Relaxed structures from a DFT study of the aqueous equilibrium [MoO(OH)3(H2O)] ⇌ [MoO(OH)4]⁻ + H⁺

They can include metastable forms and fragments. Learned potentials proposed many of the starting structures.

A dissolved species (5 H, 1 Mo and 5 O atoms, doublet), relaxed in B3LYP-D4 in a continuum of water:
11
pbc="F F F"
Mo 0.412 -0.262 0.024
O 0.649 1.269 1.194
O -1.195 -0.929 -0.831
O 0.052 -1.304 1.614
O 1.851 -0.908 -0.592
O 0.146 1.32 -1.458
H 0.61 1.078 2.146
H -1.703 -1.618 -0.37
H -0.402 -2.153 1.481
H 0.203 2.243 -1.154
H -0.622 1.263 -2.053

A dissolved species (7 H, 1 Mo and 6 O atoms, doublet), relaxed in B3LYP-D4 in a continuum of water:
14
pbc="F F F"
Mo -0.448 -0.439 0.601
O -0.759 -1.445 1.927
O 0.209 1.227 1.417
O -0.665 -1.619 -0.959
O 1.682 -0.982 0.475
O 0.335 0.932 -1.325
O -2.172 0.345 0.19
H 2.324 -0.27 0.641
H 0.687 0.409 -2.063
H -2.404 1.15 0.682
H 1.036 1.564 -1.098
H -0.345 2.021 1.358
H 1.972 -1.427 -0.34
H -1.451 -1.466 -1.506

A dissolved species (5 H, 1 Mo and 5 O atoms, doublet), relaxed in B3LYP-D4 in a continuum of water:
11
pbc="F F F"
Mo -0.333 -0.274 0.317
O 0.736 0.841 1.494
O -1.877 0.747 0.882
O 1.648 -0.608 -0.53
O -0.61 -1.838 0.903
O -0.933 0.027 -1.51
H 0.235 1.473 2.036
H 2.379 -0.097 -0.14
H 1.793 -0.625 -1.492
H -0.412 -0.374 -2.224
H -2.627 0.727 0.264

A dissolved species with 12 outer waters (29 H, 1 Mo and 17 O atoms, doublet), relaxed in B3LYP-D4 in a continuum of water:
47
pbc="F F F"
Mo 0.055 -0.744 -1.457
O -1.885 -0.619 -1.16
O 0.128 -1.729 0.232
O 0.015 1.16 -1.936
O 0.228 -1.744 -2.803
O 2.055 -0.301 -0.965
H -0.678 -2.206 0.56
H -2.319 0.146 -1.597
H -0.878 1.529 -2.129
H 2.385 0.644 -0.796
H 2.47 -0.894 -0.275
O 2.758 -0.19 3.04
H 3.334 0.557 2.816
H 1.845 0.107 2.796
O -2.634 2.785 0.537
H -2.729 1.887 0.952
H -3.27 3.363 0.984
O 2.719 -2.01 0.97
H 1.742 -2.136 0.884
H 2.823 -1.413 1.753
O 0.179 2.556 0.5
H -0.758 2.829 0.606
H 0.184 2.101 -0.372
O -2.62 1.921 -2.053
H -3.18 2.371 -2.702
H -2.758 2.372 -1.185
O 0.21 0.333 2.158
H 0.253 1.141 1.587
H 0.242 -0.414 1.518
O -3.341 -2.892 -1.143
H -4.282 -2.668 -1.082
H -2.871 -2.022 -1.228
O 1.977 2.684 -3.017
H 1.208 2.138 -2.71
H 1.613 3.566 -3.183
O -1.99 -3.146 1.232
H -2.586 -3.139 0.443
H -2.421 -2.555 1.869
O -2.587 0.216 1.426
H -1.72 0.235 1.882
H -2.367 -0.165 0.545
O 2.966 2.111 -0.54
H 2.724 2.49 -1.421
H 2.336 2.519 0.078
O 4.093 -4.394 1.218
H 3.584 -3.55 1.156
H 3.75 -4.828 2.013

A dissolved species with 12 outer waters (29 H, 1 Mo and 17 O atoms, doublet), relaxed in B3LYP-D4 in a continuum of water:
47
pbc="F F F"
Mo -1.111 -0.348 0.889
O -3.025 -0.321 0.67
O -1.44 -1.617 2.311
O -1.124 1.609 0.781
O -0.504 -1.084 -0.537
O 0.668 0.054 1.966
H -0.642 -1.929 2.786
H -3.383 0.482 0.231
H -1.97 1.985 0.436
H 1.421 0.495 1.469
H 1.027 -0.718 2.498
O -2.3 2.509 -2.897
H -1.745 3.306 -2.727
H -1.648 1.775 -2.932
O 2.58 1.097 0.479
H 3.28 1.638 0.873
H 2.052 1.696 -0.113
O 0.702 -5.284 0.445
H 1.087 -5.986 -0.102
H 0.107 -4.781 -0.165
O -0.968 -3.795 -1.152
H -0.781 -3.904 -2.097
H -0.802 -2.846 -0.97
O 2.359 -1.464 -0.68
H 1.386 -1.415 -0.738
H 2.604 -0.596 -0.296
O -3.485 2.183 -0.49
H -3.122 2.333 -1.406
H -4.102 2.909 -0.312
O 2.542 -3.418 1.296
H 2.533 -2.729 0.589
H 1.919 -4.115 0.975
O 0.778 2.448 -1.012
H 0.588 1.83 -1.753
H 0.086 2.206 -0.346
O 1.237 -2.151 3.236
H 1.769 -2.681 2.572
H 1.729 -2.166 4.07
O -0.584 4.582 -2.143
H 0.012 3.914 -1.727
H -0.057 4.986 -2.848
O -0.258 0.571 -2.804
H 0.143 0.131 -3.568
H -0.365 -0.121 -2.118
O 0.193 3.296 2.524
H 0.894 2.755 2.915
H -0.281 2.677 1.92

A dissolved species with 12 outer waters (29 H, 1 Mo and 17 O atoms, doublet), relaxed in B3LYP-D4 in a continuum of water:
47
pbc="F F F"
Mo -0.28 -0.858 -1.214
O -2.245 -0.85 -1.257
O -0.434 -1.527 0.633
O -0.311 0.932 -1.992
O 0.161 -2.048 -2.327
O 1.55 -0.184 -0.471
H -1.314 -1.892 0.877
H -2.67 -0.084 -1.706
H -1.186 1.23 -2.328
H 2.265 0.29 -1.018
H 1.939 -0.629 0.328
O 4.284 -2.521 0.472
H 3.503 -2.216 0.992
H 4.848 -2.986 1.108
O 5.505 -0.53 -0.94
H 6.101 -0.05 -0.345
H 5.094 -1.238 -0.381
O 3.422 0.94 -1.835
H 4.236 0.464 -1.516
H 3.548 1.867 -1.583
O -2.89 3.171 -0.176
H -1.911 3.197 -0.104
H -3.152 2.558 0.551
O 1.647 0.437 3.6
H 2.266 1.176 3.497
H 0.828 0.718 3.121
O -3.349 1.343 1.871
H -3.724 0.543 1.473
H -2.395 1.131 2.012
O -3.133 -2.29 0.86
H -3.054 -1.684 0.083
H -3.625 -1.793 1.53
O 2.053 -1.573 1.764
H 1.113 -1.782 1.553
H 2.01 -0.886 2.475
O -2.99 1.567 -2.353
H -3.563 1.887 -3.065
H -3.06 2.217 -1.603
O -0.129 2.725 0.053
H 0.65 3.3 0.022
H -0.062 2.124 -0.732
O -0.616 0.899 2.09
H -0.542 0.034 1.627
H -0.367 1.563 1.404
O -3.156 -3.096 -2.643
H -4.026 -3.286 -2.261
H -2.838 -2.308 -2.146

A dissolved species with 12 outer waters (29 H, 1 Mo and 17 O atoms, doublet), relaxed in B3LYP-D4 in a continuum of water:
47
pbc="F F F"
Mo 0.805 0.488 -1.582
O -0.657 0.09 -2.848
O 0.164 -1.058 -0.601
O 0.208 2.371 -1.638
O 2.201 0.195 -2.48
O 1.586 1.027 0.288
H -0.308 -0.767 0.224
H -0.942 0.858 -3.383
H -0.26 2.61 -0.794
H 2.069 1.896 0.449
H 1.888 0.335 0.946
O 0.064 -0.613 3.691
H -0.1 -1.481 4.089
H 0.914 -0.712 3.198
O 2.446 -3.35 1.362
H 3.229 -3.577 0.837
H 1.669 -3.551 0.773
O -1.226 2.753 -3.899
H -0.745 2.771 -3.033
H -2.137 3.006 -3.686
O -2.037 -3.987 1.272
H -2.531 -3.167 1.027
H -1.856 -3.895 2.22
O 2.226 4.172 -1.841
H 1.452 3.551 -1.839
H 1.843 5.058 -1.913
O -2.827 -1.353 -2.173
H -2.006 -0.839 -2.407
H -2.711 -2.218 -2.594
O 0.293 -3.729 -0.238
H 0.236 -2.772 -0.482
H -0.51 -3.878 0.313
O -1.328 0.001 1.415
H -0.961 -0.262 2.292
H -2.128 -0.547 1.245
O 2.891 3.274 0.635
H 2.501 3.837 1.321
H 2.703 3.735 -0.223
O -1.238 2.671 0.675
H -0.784 3.143 1.389
H -1.284 1.732 0.981
O -3.293 -1.665 0.474
H -4.248 -1.571 0.612
H -3.145 -1.547 -0.504
O 2.315 -0.769 2.098
H 2.406 -1.716 1.794
H 3.152 -0.551 2.536

A dissolved species with 12 outer waters (31 H, 1 Mo and 18 O atoms, doublet), relaxed in B3LYP-D4 in a continuum of water:
50
pbc="F F F"
Mo 0.421 -1.105 0.513
O 0.138 -2.427 1.518
O 1.146 0.199 1.867
O 0.054 -1.797 -1.308
O 2.476 -1.609 0.041
O 1.078 0.793 -0.958
O -1.265 -0.154 0.492
H 3.156 -1.133 0.597
H 1.76 0.551 -1.604
H -1.384 0.58 1.14
H 1.435 1.555 -0.437
H 1.187 1.148 1.619
H 2.705 -1.541 -0.926
H -0.789 -1.575 -1.772
O 2.587 -4.525 0.093
H 2.665 -3.559 0.197
H 1.77 -4.621 -0.449
O -0.562 0.393 3.992
H -0.1 0.834 4.72
H 0.117 0.288 3.275
O -0.936 3.786 0.466
H -1.353 3.167 1.108
H -1.068 3.361 -0.411
O -3.166 0.648 -1.165
H -2.657 1.381 -1.571
H -2.485 0.257 -0.549
O 1.52 2.758 0.823
H 2.235 3.392 0.977
H 0.677 3.279 0.722
O -1.074 2.349 -1.941
H -0.839 2.784 -2.774
H -0.32 1.752 -1.731
O 0.225 -4.509 -1.41
H 0.144 -3.52 -1.406
H 0.351 -4.745 -2.341
O 3.799 -0.297 1.911
H 2.861 -0.007 2.068
H 4.278 0.509 1.664
O -4.518 1.389 1.179
H -5.059 2.185 1.071
H -4.148 1.205 0.284
O -2.267 -1.409 -2.776
H -2.037 -1.071 -3.655
H -2.709 -0.654 -2.319
O -1.991 1.924 2.2
H -2.941 1.71 2.063
H -1.657 1.447 2.993
O 2.39 -1.467 -2.615
H 1.451 -1.662 -2.361
H 2.697 -2.238 -3.114

A dissolved species with 12 outer waters (31 H, 1 Mo and 18 O atoms, doublet), relaxed in B3LYP-D4 in a continuum of water:
50
pbc="F F F"
Mo -0.64 -0.034 0.592
O -0.59 -1.087 1.926
O 0.353 1.524 1.304
O -1.634 -1.057 -0.769
O 1.132 -0.869 -0.268
O -0.317 1.359 -1.318
O -2.293 0.994 0.864
H 2.023 -0.513 0.014
H -0.444 0.974 -2.218
H -2.155 1.806 1.379
H 0.58 1.754 -1.306
H 1.093 1.881 0.771
H 1.184 -1.041 -1.253
H -2.543 -0.78 -0.964
O -0.582 0.321 -3.834
H -1.342 -0.297 -4.028
H -0.501 0.911 -4.598
O 3.495 0.116 0.45
H 4.255 -0.368 0.093
H 3.569 0.062 1.443
O -3.671 1.673 -1.378
H -3.171 1.433 -0.555
H -2.997 2.037 -1.971
O 0.193 2.148 3.891
H 0.261 2.015 2.905
H 0.85 2.828 4.104
O -0.969 -3.079 -2.417
H -0.083 -2.782 -2.701
H -1.213 -2.394 -1.741
O -2.511 -1.516 -4.178
H -2.035 -2.181 -3.629
H -3.269 -1.219 -3.617
O 1.072 -0.436 4.134
H 0.524 -0.8 3.408
H 0.775 0.507 4.191
O 3.582 -0.004 3.13
H 4.164 -0.703 3.465
H 2.686 -0.211 3.501
O 1.294 -1.386 -2.869
H 2.177 -1.322 -3.262
H 0.729 -0.723 -3.34
O 2.247 2.271 -0.683
H 2.872 1.591 -0.341
H 2.728 3.112 -0.686
O -4.601 -0.575 -2.637
H -4.882 -1.195 -1.947
H -4.289 0.23 -2.149
O 0.618 -1.802 6.498
H 0.796 -1.312 5.66
H 1.48 -1.861 6.935

A dissolved species with 12 outer waters (31 H, 1 Mo and 18 O atoms, doublet), relaxed in B3LYP-D4 in a continuum of water:
50
pbc="F F F"
Mo -0.279 -1.474 0.276
O -0.395 -2.841 1.259
O 0.442 -0.125 1.567
O -0.833 -2.224 -1.501
O 1.712 -1.803 -0.352
O 0.052 0.416 -1.244
O -2.016 -0.612 0.405
H 2.468 -1.756 0.314
H 0.856 0.369 -1.783
H -2.035 0.22 0.945
H 0.056 1.314 -0.833
H -0.233 0.459 1.956
H 2.068 -1.553 -1.259
H -1.785 -2.158 -1.682
O 0.254 -1.641 -3.905
H -0.179 -1.821 -3.028
H -0.171 -0.835 -4.235
O 0.195 -4.722 -1.974
H 0.449 -4.71 -2.908
H -0.186 -3.825 -1.811
O 2.648 -1.223 -2.739
H 2.942 -0.305 -2.843
H 1.819 -1.304 -3.282
O -3.504 -0.06 -1.751
H -2.928 -0.276 -0.967
H -2.903 0.351 -2.39
O 0.084 2.845 0.032
H 0.15 3.683 -0.45
H 0.968 2.686 0.441
O 2.176 -0.953 3.517
H 1.467 -0.688 2.881
H 2.613 -0.101 3.743
O 2.325 1.736 1.175
H 2.956 1.476 0.486
H 1.7 0.963 1.266
O 3.349 1.597 3.743
H 4.318 1.565 3.726
H 3.08 1.734 2.803
O 3.65 -1.808 1.415
H 4.326 -1.133 1.245
H 3.192 -1.513 2.249
O -1.814 1.752 1.784
H -1.268 2.285 1.168
H -2.724 2.141 1.757
O -5.33 1.703 -0.732
H -4.665 1.095 -1.146
H -5.483 2.397 -1.391
O -4.388 2.673 1.65
H -4.462 3.639 1.624
H -4.736 2.364 0.775

A dissolved species with 12 outer waters (31 H, 1 Mo and 18 O atoms, doublet), relaxed in B3LYP-D4 in a continuum of water:
50
pbc="F F F"
Mo -1.703 -0.103 0.342
O -1.876 -1.005 1.779
O -1.132 1.643 1.043
O -2.111 -1.438 -1.065
O 0.396 -0.628 0.127
O -1.064 1.04 -1.662
O -3.478 0.608 0.004
H 1.068 0.117 0.22
H -0.764 0.439 -2.393
H -3.642 1.475 0.41
H -0.339 1.703 -1.544
H -1.419 2.488 0.629
H 0.672 -1.199 -0.645
H -2.991 -1.352 -1.463
O 1.565 -2.263 2.118
H 2.51 -2.405 1.96
H 1.252 -1.687 1.387
O -0.812 -3.73 1.901
H 0.107 -3.415 2.036
H -1.33 -2.903 1.936
O -3.013 2.885 -2.346
H -2.378 2.143 -2.206
H -2.792 3.243 -3.219
O 1.033 -2.321 -1.826
H 0.415 -3.041 -1.517
H 1.925 -2.699 -1.84
O 0.812 1.795 2.888
H 0.051 1.826 2.249
H 0.659 0.945 3.36
O -1.508 4.086 -0.284
H -0.616 3.864 -0.624
H -2.109 3.809 -1.011
O -0.954 -3.861 -0.906
H -0.86 -3.945 0.071
H -1.48 -3.024 -1.004
O 2.136 1.289 0.57
H 1.834 1.49 1.493
H 3.055 0.933 0.631
O -0.193 -0.626 -3.617
H 0.446 -0.213 -4.218
H 0.328 -1.276 -3.089
O 0.088 -0.729 3.93
H -0.701 -0.787 3.357
H 0.737 -1.293 3.459
O 0.896 2.912 -1.22
H 1.471 2.407 -0.594
H 1.47 3.196 -1.947
O 4.679 0.24 0.685
H 4.771 -0.523 0.093
H 4.891 -0.111 1.565

A dissolved species (4 H, 1 Mo and 5 O atoms, charge -1, doublet), relaxed in B3LYP-D4 in a continuum of water:
10
pbc="F F F"
Mo -0.036 0.391 0.063
O 1.721 0.033 -0.773
O -1.677 -0.515 0.698
O -0.191 2.068 0.33
O 0.788 -0.437 1.66
O -0.744 -0.037 -1.735
H 2.418 -0.146 -0.122
H -2.348 -0.612 0.002
H 0.132 -0.75 2.303
H -0.063 0.005 -2.426

A dissolved species (4 H, 1 Mo and 5 O atoms, charge -1, doublet), relaxed in B3LYP-D4 in a continuum of water:
10
pbc="F F F"
Mo 0.385 0.161 0.153
O 0.019 -1.655 -0.549
O 0.288 -0.755 1.904
O 2.015 0.549 -0.162
O -0.728 0.864 -1.328
O -0.439 1.652 1.159
H 0.359 -1.72 1.829
H -0.814 0.29 -2.106
H -0.844 2.318 0.581
H -0.241 -1.705 -1.482

A dissolved species (4 H, 1 Mo and 5 O atoms, charge -1, doublet), relaxed in B3LYP-D4 in a continuum of water:
10
pbc="F F F"
Mo 0.251 -0.103 0.314
O 0.733 -1.243 -1.234
O -1.246 0.869 1.17
O 1.615 0.036 1.326
O -0.802 -1.682 0.87
O 0.312 1.336 -1.047
H -0.553 -2.486 0.388
H 1.081 -0.729 -1.98
H -1.298 1.821 0.991
H -0.093 2.181 -0.798

A dissolved species with 12 outer waters (28 H, 1 Mo and 17 O atoms, charge -1, doublet), relaxed in B3LYP-D4 in a continuum of water:
46
pbc="F F F"
Mo -1.035 1.103 -0.355
O 0.916 1.48 -0.585
O -2.288 -0.295 0.279
O -1.914 2.485 -0.811
O -0.585 1.263 1.583
O -0.8 -0.036 -1.935
H 1.274 2.011 0.151
H -2.817 -0.768 -0.405
H -1.262 0.9 2.191
H 0.012 0.067 -2.487
O 2.133 2.425 -2.788
H 3.059 2.575 -2.546
H 1.69 2.131 -1.947
O -3.766 -1.818 -1.562
H -4.296 -2.47 -1.079
H -2.939 -2.295 -1.817
O 1.408 -0.118 -3.636
H 1.969 -0.775 -3.164
H 1.811 0.757 -3.443
O 1.904 -1.01 0.161
H 1.981 -0.83 1.126
H 1.611 -0.141 -0.203
O -0.469 -2.449 0.673
H -1.15 -1.744 0.585
H 0.368 -1.987 0.431
O 1.495 -0.186 2.787
H 0.816 0.389 2.362
H 0.961 -0.923 3.152
O -2.551 -0.346 2.982
H -1.886 -1.017 3.245
H -2.618 -0.448 2.002
O -0.408 -2.187 3.382
H -0.388 -3.016 3.882
H -0.414 -2.443 2.423
O 2.844 -2.048 -2.194
H 3.806 -1.975 -2.276
H 2.641 -1.755 -1.276
O 1.158 3.289 1.713
H 1.664 3.426 2.527
H 0.485 2.592 1.915
O -1.216 -2.691 -2.116
H -1.037 -1.713 -2.108
H -0.931 -2.952 -1.218
O -0.425 4.907 0.039
H -0.982 4.188 -0.309
H 0.172 4.448 0.668

A dissolved species with 12 outer waters (28 H, 1 Mo and 17 O atoms, charge -1, doublet), relaxed in B3LYP-D4 in a continuum of water:
46
pbc="F F F"
Mo -0.411 1.364 -0.407
O 1.549 1.101 -0.615
O -2.031 0.398 0.203
O -0.829 2.955 -0.834
O 0.036 1.395 1.547
O -0.55 0.261 -2.026
H 2.063 1.367 0.179
H -2.661 0.052 -0.473
H -0.748 1.466 2.123
H 0.239 0.2 -2.613
O 2.688 1.897 1.904
H 3.039 1.062 2.284
H 1.71 1.815 2
O 3.475 -0.618 2.965
H 4.04 -1.086 2.332
H 2.574 -0.977 2.808
O 0.815 -1.11 2.377
H 0.587 -0.185 2.111
H -0.009 -1.609 2.166
O -1.565 -2.113 1.363
H -1.74 -1.225 0.971
H -1.164 -2.627 0.628
O -1.788 -2.04 -2.612
H -1.335 -1.171 -2.439
H -1.3 -2.653 -2.021
O -0.168 -3.337 -0.748
H 0.16 -4.247 -0.71
H 0.629 -2.754 -0.635
O -2.721 1.577 2.487
H -3.321 1.103 3.081
H -2.658 1.037 1.655
O 1.493 -0.082 -3.916
H 1.935 -0.926 -3.741
H 2.129 0.608 -3.605
O 1.9 -1.646 -0.181
H 1.811 -0.725 -0.516
H 1.634 -1.546 0.761
O 2.943 1.926 -2.751
H 3.877 1.736 -2.576
H 2.463 1.664 -1.918
O -3.915 -0.8 -1.473
H -3.241 -1.396 -1.891
H -4.431 -1.372 -0.886
O -2.541 4.124 1.297
H -1.973 3.852 0.554
H -2.69 3.288 1.789

A dissolved species with 12 outer waters (28 H, 1 Mo and 17 O atoms, charge -1, doublet), relaxed in B3LYP-D4 in a continuum of water:
46
pbc="F F F"
Mo -0.704 1.11 -0.496
O 1.261 1.415 -0.638
O -2.037 -0.256 0.025
O -1.52 2.511 -0.978
O -0.362 1.23 1.465
O -0.421 -0.021 -2.117
H 1.646 1.904 0.12
H -2.51 -0.753 -0.691
H -1.139 1.007 2.018
H 0.381 0.233 -2.62
O -1.897 -3.922 -2.367
H -1.061 -3.524 -2.018
H -2.078 -4.674 -1.784
O 2.029 1.085 -3.192
H 1.938 1.323 -2.236
H 2.738 0.426 -3.217
O 1.836 2.745 1.87
H 0.961 2.284 1.905
H 2.432 2.17 2.405
O 1.716 5.362 2.67
H 1.756 4.405 2.422
H 1.67 5.363 3.637
O 3.328 0.85 3.282
H 3.239 0.911 4.245
H 2.662 0.172 3.003
O -3.47 -1.668 -1.86
H -3.263 -1.108 -2.642
H -2.976 -2.505 -2.025
O -0.766 -2.401 1.236
H -0.019 -1.98 1.71
H -1.279 -1.633 0.888
O 0.273 -2.568 -1.339
H -0.02 -1.676 -1.654
H -0.055 -2.604 -0.408
O 1.398 -0.795 2.204
H 1.87 -0.966 1.353
H 0.786 -0.052 1.977
O 2.52 -1.058 -0.325
H 2.127 -0.174 -0.514
H 1.889 -1.684 -0.738
O -2.891 0.309 2.512
H -2.747 -0.006 1.584
H -2.782 -0.481 3.062
O -2.512 0.049 -3.828
H -2.252 -0.399 -4.647
H -1.697 0.047 -3.259

A dissolved species with 12 outer waters (28 H, 1 Mo and 17 O atoms, charge -1, doublet), relaxed in B3LYP-D4 in a continuum of water:
46
pbc="F F F"
Mo 0.42 1.318 0.538
O 2.157 0.343 0.404
O -1.529 1.098 0.457
O 0.748 2.969 0.775
O 0.311 0.42 2.302
O 0.337 0.961 -1.421
H 2.566 0.141 1.27
H -1.949 1.089 -0.432
H -0.513 0.505 2.838
H 1.221 0.814 -1.823
O 1.671 -2.205 -0.566
H 1.886 -1.292 -0.25
H 0.816 -2.086 -1.044
O 0.233 -2.344 1.897
H 0.271 -1.373 2.073
H 0.816 -2.456 1.116
O -3.369 -0.329 1.787
H -3.104 -1.216 1.459
H -2.731 0.261 1.305
O 3.111 0.646 -2.136
H 3.253 -0.274 -2.45
H 3.008 0.55 -1.162
O -1.12 2.631 -2.888
H -0.781 2.698 -3.793
H -0.501 2.013 -2.405
O -0.775 4.712 -1.025
H -0.921 4.054 -1.74
H -0.263 4.214 -0.361
O -3.029 0.871 -1.955
H -2.467 1.501 -2.461
H -2.706 -0.005 -2.217
O -1.928 0.437 3.957
H -2.541 0.056 3.277
H -1.794 -0.269 4.606
O 2.783 -0.118 3.201
H 1.819 0.057 3.053
H 2.838 -1.069 3.376
O -0.787 -1.572 -1.764
H -0.512 -0.636 -1.633
H -1.332 -1.81 -0.982
O -2.125 -2.504 0.563
H -1.291 -2.526 1.104
H -2.42 -3.425 0.497
O 3.3 -2.096 -2.782
H 2.76 -2.263 -1.97
H 4.164 -2.494 -2.597

A dissolved species with 12 outer waters (28 H, 1 Mo and 17 O atoms, charge -1, doublet), relaxed in B3LYP-D4 in a continuum of water:
46
pbc="F F F"
Mo -0.278 1.278 -0.204
O 1.668 1.27 -0.654
O -1.885 0.228 0.34
O -0.793 2.886 -0.359
O 0.349 0.914 1.642
O -0.488 0.295 -1.894
H 2.29 1.45 0.084
H -2.483 -0.033 -0.403
H -0.295 0.536 2.281
H 0.219 0.39 -2.574
O -2.628 -2.968 -2.5
H -3.016 -3.755 -2.089
H -1.734 -2.873 -2.087
O -0.215 -2.357 -1.318
H -0.482 -2.422 -0.375
H -0.363 -1.4 -1.539
O 2.606 2.517 -2.816
H 2.291 2.098 -1.966
H 3.573 2.474 -2.777
O 3.705 1.594 1.368
H 3.143 2.15 1.952
H 3.456 0.677 1.615
O 2.432 -0.912 1.828
H 2.507 -1.225 0.9
H 1.651 -0.309 1.798
O 1.336 0.414 -4.025
H 1.895 1.166 -3.709
H 1.907 -0.366 -3.95
O -1.228 -0.392 3.631
H -1.218 -1.177 3.048
H -2.057 0.076 3.38
O 2.458 -1.38 -0.971
H 2.194 -0.429 -0.977
H 1.613 -1.853 -1.125
O 1.71 2.947 2.79
H 1.717 2.805 3.749
H 1.146 2.216 2.423
O -1.226 -2.173 1.344
H -1.521 -1.288 0.991
H -2.027 -2.717 1.361
O -3.681 -0.579 -1.612
H -4.538 -0.744 -1.192
H -3.375 -1.465 -1.928
O -3.308 1.044 2.466
H -4.178 0.621 2.428
H -2.846 0.77 1.627

A dissolved species with 12 outer waters (28 H, 1 Mo and 17 O atoms, charge -1, doublet), relaxed in B3LYP-D4 in a continuum of water:
46
pbc="F F F"
Mo 0.116 1.441 0.352
O 2.013 1.193 -0.19
O -1.567 0.541 0.891
O -0.19 3.111 0.39
O 0.743 0.839 2.125
O -0.259 0.706 -1.467
H 2.694 1.286 0.514
H -2.322 0.502 0.252
H 0.02 0.707 2.764
H 0.488 0.856 -2.087
O -1.383 -2.196 1.105
H -1.414 -1.21 1.168
H -0.916 -2.328 0.25
O 2.162 1.323 -2.898
H 2.319 1.384 -1.926
H 2.598 0.48 -3.151
O -1.539 3.763 2.973
H -1.73 2.838 3.242
H -1.086 3.662 2.117
O 2.55 -1.214 2.193
H 2.562 -1.509 1.259
H 1.83 -0.535 2.209
O -0.125 -2.024 -1.368
H -0.406 -2.428 -2.203
H -0.268 -1.048 -1.472
O -3.906 -2.447 0.042
H -4.552 -2.631 0.741
H -3.026 -2.432 0.499
O 2.506 -1.49 -0.669
H 2.344 -0.522 -0.55
H 1.617 -1.837 -0.911
O 4.061 1.091 1.759
H 4.907 0.912 1.322
H 3.699 0.203 1.991
O -1.902 1.015 3.481
H -2.602 0.526 3.938
H -1.97 0.771 2.519
O -3.827 0.257 -0.659
H -3.456 0.321 -1.57
H -3.931 -0.706 -0.48
O 3.448 -1.174 -3.255
H 3.167 -1.397 -2.334
H 2.971 -1.801 -3.82
O -2.455 0.652 -3.024
H -2.358 -0.132 -3.584
H -1.626 0.68 -2.474
